Relaxed structures from a DFT study of C on O's site in a stack of monoclinic HfO2(001) between TaC(001) electrodes

They can include metastable forms and reference structures, such as a clean host or a free molecule. Learned potentials proposed many of the starting structures, and made any amorphous part.

A periodic cell (C66Hf60O119Ta65), relaxed in r2SCAN:
310
Lattice="11.465 0 0 0.1213 11.555 0 0.0955 0.932 28.1631" pbc="T T T"
Ta 11.438 0.456 0.037
C 3.909 3.53 0.023
C 8.38 4.477 0.021
C 1.289 5.338 0.014
Ta 5.239 8.534 0.039
Ta 9.826 9.37 0.016
C 9.226 0.04 0.078
Ta 4.309 1.318 0.077
Ta 8.86 2.301 0.111
C 10.949 2.691 0.051
Ta 1.669 3.129 0.105
Ta 6.161 3.934 0.095
Ta 3.445 5.689 0.056
Ta 8.022 6.637 0.068
Ta 0.926 7.55 0.057
C 4.934 10.684 0.092
Ta 7.164 11.183 0.102
Ta 10.583 4.947 0.216
Ta 5.699 6.21 2.149
C 11.429 0.453 2.222
Ta 2.171 0.882 2.196
C 4.376 1.333 2.24
Ta 6.595 1.799 2.206
C 1.736 3.112 2.236
C 3.538 5.779 2.224
C 7.944 6.681 2.23
C 0.914 7.565 2.229
Ta 3.113 8.016 2.221
C 5.338 8.455 2.209
Ta 7.572 8.883 2.167
C 9.758 9.352 2.22
Ta 0.491 9.8 2.236
C 2.709 10.224 2.213
C 8.793 2.235 2.279
Ta 10.973 2.624 2.291
Ta 3.978 3.55 2.255
C 6.155 4.008 2.267
Ta 8.314 4.487 2.28
C 10.58 4.906 2.261
Ta 1.385 5.355 2.263
Ta 10.173 7.187 2.259
Ta 4.911 10.673 2.265
C 7.134 11.118 2.253
Ta 9.362 11.532 2.265
Ta 11.463 0.47 4.447
C 2.178 0.889 4.45
Ta 1.745 3.128 4.447
Ta 3.554 5.798 4.443
C 3.132 7.994 4.427
C 0.507 9.784 4.444
Ta 4.396 1.32 4.457
C 6.595 1.784 4.478
Ta 8.778 2.231 4.482
C 11.012 2.672 4.485
C 3.958 3.555 4.455
Ta 6.175 4.011 4.468
C 8.379 4.453 4.513
Ta 10.586 4.887 4.469
C 1.328 5.333 4.468
C 5.751 6.228 4.455
Ta 7.942 6.684 4.459
C 10.167 7.119 4.473
Ta 0.913 7.528 4.474
Ta 5.363 8.453 4.453
C 7.552 8.897 4.452
Ta 9.745 9.343 4.468
Ta 2.721 10.208 4.465
C 4.927 10.664 4.453
Ta 7.126 11.111 4.476
C 9.346 11.568 4.472
Ta 3.144 7.988 6.63
Ta 0.509 9.794 6.646
Ta 4.928 10.674 6.646
C 11.466 0.443 6.683
Ta 2.202 0.884 6.701
C 4.384 1.325 6.66
C 8.818 2.225 6.711
Ta 11.045 2.642 6.686
C 1.772 3.104 6.683
Ta 3.969 3.539 6.652
C 6.168 4.002 6.688
C 10.594 4.888 6.692
Ta 1.381 5.316 6.672
C 3.553 5.775 6.684
C 7.963 6.671 6.686
Ta 10.147 7.154 6.693
C 0.915 7.552 6.672
C 5.346 8.443 6.664
Ta 7.561 8.882 6.735
C 9.772 9.343 6.67
C 2.728 10.207 6.678
C 7.145 11.131 6.671
Ta 9.399 11.524 6.665
Ta 6.58 1.823 6.759
Ta 8.359 4.473 6.752
Ta 5.755 6.188 6.755
Ta 4.376 1.239 8.827
Ta 8.902 2.138 8.815
Ta 6 3.941 8.85
Ta 10.687 4.854 8.794
Ta 0.887 7.505 8.822
C 3.135 7.959 8.847
Ta 5.313 8.512 8.807
Ta 9.848 9.456 8.837
Ta 2.716 10.092 8.776
Ta 7.157 11.162 8.802
Ta 0.07 0.478 8.866
Ta 1.789 3.155 8.875
C 3.95 3.549 8.89
Ta 3.462 5.817 8.882
Ta 8.006 6.83 8.851
C 0.546 9.759 8.89
C 4.929 10.647 8.929
C 2.249 0.878 8.961
C 6.626 1.813 9.01
C 11.071 2.626 8.976
C 8.386 4.445 8.968
C 1.328 5.335 8.994
C 5.773 6.2 8.987
C 10.125 7.071 8.984
C 7.582 8.972 9.003
C 9.418 11.592 8.958
C 8.957 4.036 10.172
O 0.236 7.592 10.923
O 4.438 1.406 10.964
O 3.802 5.683 11.046
O 7.898 6.562 10.955
O 5.7 8.381 10.98
O 9.697 9.557 11.046
O 0.798 11.825 10.982
O 1.793 3.021 11.085
Hf 5.864 6.009 11.126
O 7.187 11.388 11.131
Hf 6.329 1.832 11.186
O 6.129 3.946 11.158
O 2.864 8.928 11.207
Hf 7.541 9.431 11.225
Hf 2.493 1.114 11.584
Hf 9.803 7.033 11.636
Hf 10.083 3.384 11.719
Hf 10.796 11.005 11.961
Hf 2.687 4.466 12.228
O 9.951 1.316 12.295
Hf 1.49 8.086 12.298
Hf 4.444 9.164 12.379
O 10.423 5.269 12.546
O 3.574 11.008 12.62
O 8.399 8.299 12.686
O 1.744 6.157 12.757
O 0.701 9.823 13.114
O 3.244 2.548 13.159
O 5.3 7.348 13.276
O 6.327 9.863 13.287
O 1.425 0.755 13.444
O 8.796 3.145 13.4
O 5.984 1.575 13.529
O 11.015 7.566 13.472
O 1.086 3.958 13.74
O 4.17 4.878 13.654
O 3.096 8.584 13.843
O 10.04 10.905 13.897
O 7.886 6.167 13.954
Hf 9.364 1.323 14.322
Hf 0.249 5.778 14.3
Hf 7.149 7.993 14.279
Hf 2.382 10.648 14.318
Hf 4.865 3.122 14.407
Hf 1.624 2.314 14.729
Hf 6.172 11.388 14.701
Hf 8.384 4.542 14.838
Hf 3.996 6.694 14.816
Hf 10.751 9.174 14.805
O 11.058 1.931 15.094
O 6.46 4.038 15.239
O 4.222 11.118 15.16
O 1.95 6.395 15.258
O 8.817 8.708 15.253
O 8.062 11.79 15.51
O 10.366 4.814 15.612
O 1.198 9.492 15.727
O 3.497 2.529 15.769
O 5.871 7.064 15.828
O 8.797 2.621 16.035
O 6.52 9.61 15.99
O 1.994 11.949 16.022
O 11.149 7.284 16.078
O 4.235 5.06 16.239
O 5.708 1.097 16.414
O 3.567 7.933 16.512
O 1.219 3.331 16.567
O 10.402 10.217 16.606
O 8.13 5.504 16.715
Hf 3.748 0.611 16.996
Hf 10.673 2.958 16.966
Hf 1.573 7.555 16.98
Hf 8.403 9.823 16.967
Hf 6.106 5.244 17.097
Hf 7.463 1.642 17.329
Hf 9.865 6.287 17.417
Hf 5.291 8.544 17.394
Hf 0.716 10.869 17.393
Hf 2.944 3.983 17.452
O 11.123 1.125 17.715
O 8.887 8.044 17.814
O 4.389 10.378 17.784
O 6.598 3.424 17.86
O 2.07 5.809 17.881
O 3.811 2.249 18.349
O 10.756 4.583 18.325
O 8.489 11.524 18.251
O 6.195 6.869 18.448
O 1.633 9.184 18.371
O 9.201 2.525 18.619
O 6.971 9.439 18.639
O 2.403 11.732 18.599
O 11.535 7.142 18.72
O 4.689 4.784 18.823
O 6.408 1.277 19.163
O 1.898 3.661 19.249
O 4.222 8.222 19.209
O 11.186 10.582 19.246
O 8.852 5.97 19.333
Hf 10.061 0.802 19.553
Hf 3.298 10.038 19.603
Hf 5.575 3.09 19.689
Hf 1.015 5.478 19.663
Hf 7.874 7.758 19.671
Hf 2.336 1.803 19.971
Hf 9.3 4.13 20.005
Hf 7.04 11.058 20.013
Hf 4.761 6.476 20.122
Hf 11.596 8.772 20.086
O 0.323 1.529 20.34
O 9.593 8.563 20.372
O 5.042 10.726 20.418
O 7.321 3.705 20.531
O 2.769 6.078 20.525
O 4.215 2.097 20.928
O 8.919 11.324 20.888
O 11.18 4.404 20.954
O 2.042 9.039 21.039
O 6.652 6.694 21.087
O 9.533 2.226 21.221
O 2.742 11.507 21.18
O 7.302 9.205 21.272
O 0.52 6.852 21.362
O 5.122 4.49 21.539
O 1.966 2.807 21.826
O 4.364 7.616 21.835
O 6.679 12.2 21.863
O 8.99 4.956 21.962
O 11.218 9.742 21.976
Hf 11.418 2.488 22.224
Hf 4.664 11.817 22.188
Hf 2.415 7.194 22.311
Hf 9.168 9.507 22.261
Hf 7.043 4.75 22.378
Hf 8.273 1.429 22.612
Hf 3.626 3.484 22.62
Hf 10.763 5.725 22.688
Hf 1.525 10.541 22.665
O 9.614 7.481 22.773
Hf 6.114 8.156 22.766
O 3.091 5.436 23.137
O 0.551 12.288 23.051
O 5.262 10.093 23.168
O 4.5 1.876 23.509
O 7.23 3.042 23.485
O 0.196 4.046 23.535
O 9.123 11.294 23.468
O 6.91 6.342 23.719
O 2.409 8.843 23.718
O 3.2 11.428 23.7
O 9.915 2.156 23.834
O 7.817 9 23.879
O 1.017 6.677 24.041
O 4.956 7.917 24.432
O 2.766 3.344 24.545
O 9.802 5.393 24.594
Hf 8.789 7.125 24.623
O 0.589 10.363 24.594
Hf 4.062 9.77 24.806
Hf 10.689 11.825 24.8
Hf 2.254 5.259 25.035
Hf 0.675 8.453 25.143
Hf 3.253 1.466 25.199
O 10.289 8.175 25.264
Hf 10.629 3.553 25.383
Hf 6.81 2.704 25.935
Hf 5.703 6.672 25.888
Hf 7.643 10.141 25.881
O 7.282 12.154 25.943
O 11.392 1.662 25.971
O 6.246 4.754 26.017
O 3.635 6.304 26.009
O 4.797 2.132 26.117
O 8.797 3.15 26.139
O 0.891 4.387 26.121
O 7.589 7.727 26.116
O 5.61 9.786 26.071
O 9.655 10.637 26.062
O 3.156 11.172 26.09
C 2.264 1.846 27.993
C 6.7 2.713 28.14
C 5.785 7.111 28.076
C 3.226 8.938 28.078
C 7.647 9.881 28.082
C 0.604 10.734 28.095
C 10.249 8.055 28.153
Ta 2.776 11.173 28.157

A periodic cell (C66Hf60O119Ta65), relaxed in r2SCAN:
310
Lattice="11.465 0 0 0.1213 11.555 0 0.0955 0.932 28.1631" pbc="T T T"
Ta 11.431 0.443 0.042
C 3.904 3.514 0.033
C 8.375 4.46 0.046
C 1.286 5.321 0.041
C 10.15 7.102 0.004
Ta 5.235 8.522 0.045
Ta 9.82 9.353 0.019
C 9.22 0.028 0.084
Ta 4.304 1.298 0.09
Ta 8.854 2.283 0.111
C 10.945 2.675 0.067
Ta 1.663 3.112 0.117
Ta 6.146 3.917 0.099
Ta 3.444 5.674 0.06
Ta 8.017 6.629 0.073
Ta 0.921 7.531 0.07
C 4.927 10.664 0.102
Ta 7.164 11.169 0.109
Ta 10.579 4.928 0.228
C 11.425 0.435 2.237
Ta 2.161 0.853 2.224
C 4.369 1.311 2.243
Ta 6.593 1.79 2.222
C 3.533 5.761 2.235
Ta 5.698 6.182 2.157
C 7.942 6.661 2.244
C 0.912 7.544 2.243
Ta 3.106 8.006 2.233
C 5.334 8.433 2.217
Ta 7.571 8.855 2.174
C 9.752 9.331 2.228
Ta 0.483 9.782 2.242
C 2.703 10.205 2.222
C 8.791 2.217 2.282
Ta 10.972 2.599 2.292
C 1.732 3.092 2.251
Ta 3.972 3.523 2.262
C 6.148 3.988 2.28
Ta 8.302 4.477 2.289
C 10.575 4.885 2.279
Ta 1.382 5.338 2.283
Ta 10.168 7.169 2.274
Ta 4.904 10.659 2.277
C 7.131 11.099 2.253
Ta 9.363 11.503 2.27
Ta 4.383 1.293 4.447
C 3.128 7.967 4.442
Ta 11.457 0.453 4.467
C 2.173 0.868 4.469
C 6.588 1.756 4.473
Ta 8.788 2.198 4.491
C 11.009 2.649 4.505
Ta 1.735 3.117 4.465
C 3.956 3.533 4.468
Ta 6.173 3.986 4.485
C 8.378 4.428 4.527
Ta 10.58 4.857 4.508
C 1.331 5.312 4.482
Ta 3.563 5.778 4.461
C 5.751 6.202 4.474
Ta 7.935 6.666 4.478
C 10.164 7.093 4.49
Ta 0.914 7.498 4.49
Ta 5.356 8.428 4.466
C 7.551 8.87 4.466
Ta 9.747 9.32 4.474
C 0.505 9.76 4.457
Ta 2.716 10.171 4.486
C 4.922 10.637 4.463
Ta 7.123 11.075 4.472
C 9.343 11.54 4.473
Ta 3.162 7.954 6.647
C 11.459 0.415 6.696
Ta 2.184 0.872 6.708
C 4.383 1.292 6.68
Ta 6.587 1.766 6.713
C 8.818 2.193 6.691
Ta 11.042 2.611 6.73
C 1.768 3.082 6.703
Ta 3.958 3.51 6.673
C 6.17 3.967 6.692
Ta 8.37 4.434 6.732
C 10.587 4.863 6.723
Ta 1.376 5.286 6.682
C 3.558 5.745 6.706
C 7.961 6.628 6.715
Ta 10.118 7.129 6.706
C 0.912 7.526 6.694
C 5.346 8.413 6.68
C 9.77 9.31 6.687
Ta 0.505 9.781 6.666
C 2.72 10.178 6.698
Ta 4.925 10.63 6.658
C 7.141 11.085 6.668
Ta 9.393 11.487 6.663
Ta 5.771 6.179 6.774
Ta 7.553 8.833 6.756
Ta 8.854 2.069 8.783
Ta 6.134 3.914 8.811
Ta 10.666 4.864 8.802
Ta 0.902 7.494 8.839
Ta 5.324 8.418 8.841
Ta 2.722 10.058 8.801
Ta 7.142 11.137 8.801
Ta 0.05 0.461 8.884
Ta 4.368 1.227 8.87
C 6.553 1.703 8.898
Ta 1.788 3.143 8.915
C 3.993 3.53 8.884
Ta 3.502 5.775 8.906
Ta 7.996 6.723 8.913
C 3.135 7.921 8.866
Ta 9.838 9.418 8.856
C 0.538 9.747 8.894
C 4.926 10.607 8.929
C 9.403 11.551 8.949
C 2.252 0.861 8.968
C 1.343 5.313 9.001
C 10.125 7.052 8.992
C 7.58 8.909 9.033
C 10.992 2.655 9.137
C 5.787 6.131 9.073
C 8.501 4.332 9.291
C 7.889 3.512 10.348
O 0.208 7.649 10.902
O 4.491 1.439 10.954
O 1.881 3.016 11.032
O 7.86 6.439 11.007
O 5.697 8.349 10.993
O 0.816 11.839 10.983
O 3.808 5.689 11.066
O 9.674 9.624 11.057
O 7.188 11.44 11.096
Hf 6.433 1.931 11.212
O 2.833 8.967 11.185
Hf 7.521 9.478 11.251
Hf 5.836 5.974 11.354
Hf 9.69 3.41 11.515
Hf 2.537 1.129 11.603
Hf 9.776 7.049 11.634
Hf 10.778 11.078 11.954
O 9.901 1.404 12.231
O 5.772 3.923 12.23
Hf 2.612 4.495 12.236
Hf 1.452 8.125 12.29
O 10.265 5.238 12.432
Hf 4.425 9.166 12.364
O 8.358 8.293 12.648
O 3.587 11.013 12.605
O 1.614 6.176 12.67
O 3.222 2.565 13.126
O 0.676 9.849 13.117
O 5.298 7.277 13.23
O 6.305 9.845 13.28
O 1.446 0.778 13.444
O 8.714 3.169 13.413
O 10.959 7.576 13.445
O 6.082 1.475 13.479
O 1.079 3.995 13.744
O 3.891 4.972 13.787
O 3.096 8.589 13.817
O 10.034 10.968 13.876
Hf 5.03 3.248 14.008
O 7.859 6.198 13.963
Hf 9.361 1.386 14.313
Hf 0.22 5.788 14.266
Hf 7.135 8.021 14.296
Hf 2.384 10.682 14.32
Hf 1.693 2.359 14.727
Hf 6.187 11.402 14.722
Hf 8.343 4.57 14.85
Hf 3.955 6.733 14.843
Hf 10.747 9.211 14.793
O 11.062 1.973 15.08
O 4.222 11.145 15.142
O 1.881 6.478 15.219
O 8.807 8.762 15.22
O 6.391 4.103 15.25
O 8.094 11.815 15.525
O 10.34 4.857 15.597
O 3.561 2.604 15.72
O 1.194 9.537 15.715
O 5.854 7.134 15.818
O 8.787 2.662 16.036
O 6.528 9.632 15.991
O 1.995 11.994 16.008
O 11.107 7.349 16.075
O 4.197 5.24 16.346
O 5.745 1.028 16.468
O 1.224 3.366 16.548
O 3.525 8.001 16.524
O 10.402 10.249 16.592
O 8.109 5.545 16.715
Hf 10.684 2.985 16.942
Hf 3.76 0.687 16.96
Hf 1.542 7.588 16.978
Hf 8.404 9.863 16.961
Hf 6.082 5.269 17.104
Hf 7.471 1.664 17.336
Hf 2.97 3.999 17.401
Hf 9.852 6.318 17.403
Hf 5.268 8.588 17.387
Hf 0.719 10.91 17.381
O 11.12 1.158 17.712
O 2.028 5.827 17.85
O 8.875 8.076 17.804
O 4.371 10.422 17.777
O 6.588 3.444 17.859
O 3.831 2.281 18.349
O 10.748 4.613 18.312
O 8.499 11.545 18.265
O 6.183 6.91 18.448
O 1.618 9.221 18.37
O 9.203 2.552 18.62
O 6.965 9.474 18.64
O 2.395 11.777 18.587
O 11.522 7.173 18.717
O 4.7 4.806 18.853
O 6.431 1.306 19.188
O 1.9 3.68 19.222
O 4.212 8.258 19.213
O 11.178 10.611 19.24
O 8.843 5.996 19.33
Hf 10.058 0.829 19.55
Hf 1.014 5.491 19.634
Hf 3.291 10.079 19.582
Hf 5.576 3.109 19.692
Hf 7.864 7.782 19.659
Hf 2.337 1.836 19.955
Hf 9.299 4.156 19.996
Hf 7.04 11.079 20.013
Hf 4.756 6.51 20.109
Hf 11.591 8.8 20.075
O 0.325 1.549 20.341
O 9.585 8.589 20.371
O 5.04 10.75 20.417
O 7.324 3.726 20.539
O 2.764 6.104 20.511
O 4.212 2.112 20.933
O 11.179 4.42 20.947
O 8.915 11.352 20.905
O 2.034 9.06 21.037
O 6.645 6.713 21.091
O 9.534 2.247 21.224
O 2.736 11.525 21.178
O 7.297 9.22 21.28
O 0.514 6.867 21.358
O 5.125 4.496 21.566
O 1.964 2.833 21.82
O 4.358 7.63 21.841
O 6.673 12.212 21.88
O 8.99 4.978 21.964
O 11.212 9.764 21.978
Hf 11.422 2.5 22.216
Hf 4.66 11.827 22.182
Hf 2.406 7.207 22.297
Hf 9.165 9.52 22.258
Hf 7.044 4.754 22.381
Hf 8.275 1.432 22.605
Hf 3.625 3.495 22.62
Hf 10.765 5.737 22.674
Hf 1.524 10.552 22.656
O 9.618 7.498 22.78
Hf 6.111 8.159 22.759
O 3.072 5.442 23.134
O 0.555 12.303 23.059
O 5.261 10.097 23.173
O 4.498 1.884 23.516
O 7.232 3.047 23.503
O 0.194 4.06 23.536
O 9.115 11.302 23.483
O 6.905 6.348 23.73
O 2.406 8.852 23.719
O 3.201 11.432 23.701
O 9.918 2.162 23.838
O 7.813 9.007 23.894
O 1.006 6.69 24.042
O 4.95 7.913 24.436
O 2.762 3.348 24.556
O 9.793 5.393 24.599
Hf 8.791 7.127 24.619
O 0.583 10.368 24.595
Hf 4.063 9.769 24.798
Hf 10.688 11.83 24.799
Hf 2.238 5.262 25.03
Hf 0.67 8.458 25.144
Hf 3.254 1.467 25.186
O 10.287 8.17 25.287
Hf 10.62 3.558 25.372
Hf 6.805 2.699 25.92
Hf 5.702 6.667 25.882
Hf 7.643 10.136 25.87
O 7.275 12.145 25.948
O 11.381 1.662 25.985
O 6.238 4.743 26.024
O 3.629 6.29 26.019
O 4.793 2.12 26.131
O 8.79 3.142 26.145
O 0.877 4.393 26.129
O 7.591 7.708 26.127
O 5.609 9.769 26.081
O 9.652 10.636 26.072
O 3.155 11.171 26.097
C 2.258 1.83 28.013
C 6.696 2.696 28.142
C 5.779 7.097 28.084
C 3.222 8.921 28.092
C 7.644 9.867 28.087
C 0.6 10.716 28.101
Ta 2.769 11.154 28.156

A periodic cell (C66Hf60O119Ta65), relaxed in r2SCAN:
310
Lattice="11.465 0 0 0.1213 11.555 0 0.0955 0.932 28.1631" pbc="T T T"
Ta 11.436 0.445 0.038
C 3.909 3.518 0.027
C 8.382 4.464 0.039
C 1.291 5.325 0.037
C 10.156 7.105 -0.001
Ta 5.241 8.529 0.042
Ta 9.825 9.356 0.015
C 9.226 0.032 0.081
Ta 4.31 1.3 0.085
Ta 8.859 2.285 0.105
C 10.95 2.678 0.064
Ta 1.668 3.115 0.112
Ta 6.152 3.917 0.093
Ta 3.451 5.679 0.055
Ta 8.021 6.633 0.068
Ta 0.927 7.533 0.068
C 4.932 10.668 0.096
Ta 7.168 11.173 0.105
Ta 10.583 4.933 0.222
C 11.43 0.439 2.234
Ta 2.165 0.858 2.217
C 4.374 1.315 2.236
Ta 6.6 1.793 2.216
C 1.737 3.096 2.246
C 3.538 5.766 2.229
Ta 5.705 6.187 2.154
C 7.948 6.665 2.236
C 0.917 7.549 2.24
Ta 3.112 8.009 2.229
C 5.341 8.437 2.21
Ta 7.577 8.861 2.172
C 9.76 9.336 2.224
Ta 0.49 9.787 2.239
C 2.708 10.208 2.219
C 7.138 11.103 2.248
C 8.797 2.22 2.277
Ta 10.977 2.603 2.289
Ta 3.975 3.525 2.254
C 6.154 3.992 2.266
Ta 8.31 4.48 2.283
C 10.581 4.89 2.273
Ta 1.389 5.34 2.28
Ta 10.174 7.174 2.268
Ta 4.908 10.664 2.274
Ta 9.37 11.507 2.265
Ta 4.388 1.296 4.439
C 3.135 7.973 4.438
Ta 11.464 0.459 4.465
C 2.179 0.873 4.464
C 6.595 1.76 4.465
Ta 8.794 2.2 4.488
C 11.016 2.654 4.502
Ta 1.743 3.124 4.46
C 3.96 3.536 4.459
Ta 6.176 3.991 4.46
C 8.385 4.433 4.517
Ta 10.588 4.863 4.505
C 1.338 5.317 4.478
Ta 3.569 5.784 4.452
C 5.757 6.209 4.46
Ta 7.945 6.673 4.466
C 10.17 7.098 4.484
Ta 0.919 7.501 4.488
Ta 5.364 8.435 4.454
C 7.558 8.876 4.458
Ta 9.752 9.326 4.47
C 0.512 9.764 4.454
Ta 2.724 10.173 4.482
C 4.928 10.641 4.457
Ta 7.128 11.081 4.467
C 9.349 11.545 4.47
Ta 3.171 7.96 6.645
Ta 4.923 10.643 6.644
C 11.465 0.422 6.695
Ta 2.183 0.876 6.704
C 4.388 1.296 6.67
Ta 6.599 1.77 6.703
C 8.825 2.198 6.689
Ta 11.038 2.615 6.726
C 1.773 3.088 6.7
Ta 3.98 3.515 6.663
C 6.176 3.975 6.656
Ta 8.373 4.438 6.718
C 10.595 4.869 6.718
Ta 1.384 5.291 6.678
C 3.567 5.749 6.704
C 7.969 6.637 6.704
Ta 10.128 7.138 6.7
C 0.921 7.531 6.692
C 5.355 8.416 6.681
Ta 7.556 8.845 6.743
C 9.777 9.318 6.684
Ta 0.515 9.787 6.664
C 2.725 10.183 6.694
C 7.146 11.091 6.663
Ta 9.408 11.496 6.663
Ta 5.783 6.168 6.764
Ta 8.84 2.079 8.784
Ta 6.152 3.898 8.787
Ta 10.675 4.865 8.791
Ta 0.907 7.493 8.842
Ta 2.728 10.06 8.8
Ta 7.151 11.138 8.798
Ta 0.053 0.474 8.885
Ta 4.374 1.231 8.861
C 6.557 1.706 8.898
Ta 1.817 3.152 8.914
C 3.994 3.522 8.871
Ta 3.52 5.785 8.904
Ta 8.002 6.748 8.9
C 3.149 7.923 8.871
Ta 5.333 8.438 8.852
Ta 9.847 9.424 8.855
C 0.544 9.752 8.892
C 4.93 10.617 8.903
C 2.254 0.864 8.964
C 1.357 5.318 8.996
C 5.804 6.148 9.003
C 10.135 7.062 8.98
C 7.588 8.919 9.021
C 9.408 11.56 8.953
C 10.997 2.664 9.131
C 8.511 4.343 9.267
C 7.879 3.572 10.357
O 4.484 1.416 10.948
O 0.217 7.638 10.898
O 1.903 3.028 11.029
O 7.87 6.458 10.986
O 5.682 8.481 10.971
O 0.802 11.851 10.979
O 3.894 5.629 11.066
O 9.682 9.603 11.053
O 7.191 11.442 11.088
Hf 6.409 1.916 11.222
Hf 5.959 5.595 11.209
O 2.837 8.978 11.188
Hf 7.501 9.477 11.273
Hf 9.683 3.413 11.52
Hf 2.527 1.126 11.609
Hf 9.78 7.072 11.627
Hf 10.765 11.076 11.951
O 9.886 1.405 12.23
Hf 2.647 4.498 12.246
O 5.779 3.771 12.261
Hf 1.46 8.138 12.293
O 10.27 5.243 12.4
Hf 4.43 9.17 12.391
O 3.575 11.024 12.618
O 1.65 6.181 12.669
O 8.359 8.288 12.66
O 3.213 2.555 13.136
O 0.649 9.856 13.109
O 6.339 9.88 13.271
O 1.423 0.777 13.441
O 8.712 3.175 13.414
O 5.252 7.434 13.364
O 10.962 7.57 13.445
O 6.074 1.447 13.508
O 1.085 3.996 13.741
O 3.949 4.965 13.784
O 3.02 8.61 13.823
O 7.803 6.166 13.945
O 10.01 10.966 13.871
Hf 5.002 3.194 14.089
Hf 9.345 1.381 14.314
Hf 0.227 5.784 14.26
Hf 7.105 8.002 14.291
Hf 2.368 10.675 14.32
Hf 1.674 2.351 14.724
Hf 6.184 11.379 14.737
Hf 10.727 9.207 14.793
Hf 8.33 4.566 14.859
Hf 3.953 6.741 14.859
O 11.049 1.97 15.077
O 1.876 6.462 15.229
O 8.797 8.752 15.229
O 4.213 11.128 15.152
O 6.391 4.072 15.277
O 8.088 11.805 15.546
O 10.336 4.857 15.586
O 3.555 2.592 15.717
O 1.175 9.534 15.722
O 5.866 7.102 15.87
O 8.78 2.655 16.038
O 6.515 9.612 15.998
O 1.985 11.991 16.012
O 11.102 7.346 16.079
O 4.194 5.219 16.351
O 5.733 1.033 16.475
O 1.218 3.358 16.549
O 3.522 7.998 16.529
O 10.39 10.249 16.593
O 8.108 5.538 16.721
Hf 10.676 2.98 16.942
Hf 3.752 0.668 16.966
Hf 1.533 7.586 16.979
Hf 8.397 9.853 16.962
Hf 6.077 5.264 17.118
Hf 7.464 1.655 17.342
Hf 2.958 3.995 17.409
Hf 9.849 6.314 17.405
Hf 5.27 8.57 17.402
Hf 0.711 10.904 17.381
O 11.113 1.154 17.713
O 8.872 8.069 17.815
O 4.37 10.411 17.786
O 6.593 3.438 17.876
O 2.025 5.824 17.856
O 3.819 2.274 18.348
O 10.743 4.608 18.311
O 8.492 11.537 18.276
O 1.613 9.215 18.374
O 6.183 6.897 18.478
O 9.199 2.546 18.624
O 6.959 9.463 18.646
O 2.39 11.768 18.59
O 11.517 7.169 18.721
O 4.693 4.797 18.862
O 6.421 1.296 19.192
O 1.892 3.676 19.228
O 4.205 8.246 19.222
O 11.173 10.605 19.243
O 8.842 5.989 19.339
Hf 10.054 0.823 19.552
Hf 1.01 5.488 19.638
Hf 3.289 10.07 19.585
Hf 5.576 3.102 19.696
Hf 7.863 7.774 19.667
Hf 2.333 1.83 19.956
Hf 9.295 4.149 19.999
Hf 7.038 11.072 20.016
Hf 4.755 6.499 20.123
Hf 11.588 8.796 20.077
O 0.321 1.544 20.342
O 9.584 8.586 20.377
O 5.038 10.743 20.422
O 2.76 6.097 20.519
O 7.321 3.716 20.553
O 4.207 2.108 20.934
O 11.173 4.416 20.948
O 8.913 11.347 20.913
O 2.031 9.054 21.042
O 6.647 6.705 21.109
O 9.531 2.241 21.227
O 2.733 11.521 21.18
O 7.295 9.215 21.284
O 0.51 6.864 21.362
O 5.123 4.496 21.572
O 1.96 2.829 21.822
O 4.357 7.626 21.849
O 6.671 12.211 21.883
O 8.988 4.97 21.972
O 11.211 9.76 21.983
Hf 11.419 2.497 22.216
Hf 4.658 11.826 22.182
Hf 2.403 7.205 22.3
Hf 9.165 9.519 22.26
Hf 7.041 4.753 22.389
Hf 8.273 1.428 22.609
Hf 3.62 3.494 22.62
Hf 10.762 5.734 22.675
Hf 1.524 10.55 22.658
O 9.613 7.493 22.78
Hf 6.111 8.157 22.763
O 3.072 5.441 23.137
O 0.552 12.3 23.059
O 5.261 10.097 23.174
O 4.496 1.884 23.515
O 7.229 3.043 23.518
O 0.194 4.059 23.536
O 9.113 11.301 23.488
O 6.904 6.347 23.741
O 2.407 8.851 23.723
O 3.201 11.432 23.702
O 9.918 2.162 23.84
O 7.814 9.007 23.895
O 1.007 6.69 24.045
O 4.95 7.915 24.439
O 2.761 3.348 24.557
O 9.798 5.394 24.604
Hf 8.794 7.126 24.622
O 0.587 10.369 24.599
Hf 4.065 9.77 24.799
Hf 10.691 11.832 24.799
Hf 2.242 5.264 25.031
Hf 0.674 8.46 25.146
Hf 3.256 1.468 25.186
O 10.289 8.176 25.28
Hf 10.625 3.559 25.372
Hf 6.809 2.7 25.906
Hf 5.707 6.666 25.876
Hf 7.647 10.139 25.863
O 7.281 12.148 25.941
O 11.387 1.663 25.984
O 6.241 4.742 26.019
O 3.634 6.292 26.017
O 4.798 2.122 26.127
O 8.794 3.143 26.143
O 0.881 4.394 26.13
O 7.593 7.713 26.126
O 5.614 9.775 26.079
O 9.656 10.637 26.072
O 3.158 11.173 26.096
C 2.262 1.833 28.009
C 6.702 2.699 28.136
C 5.784 7.099 28.077
C 3.227 8.925 28.089
C 7.65 9.871 28.083
C 0.606 10.72 28.097
Ta 2.775 11.157 28.151
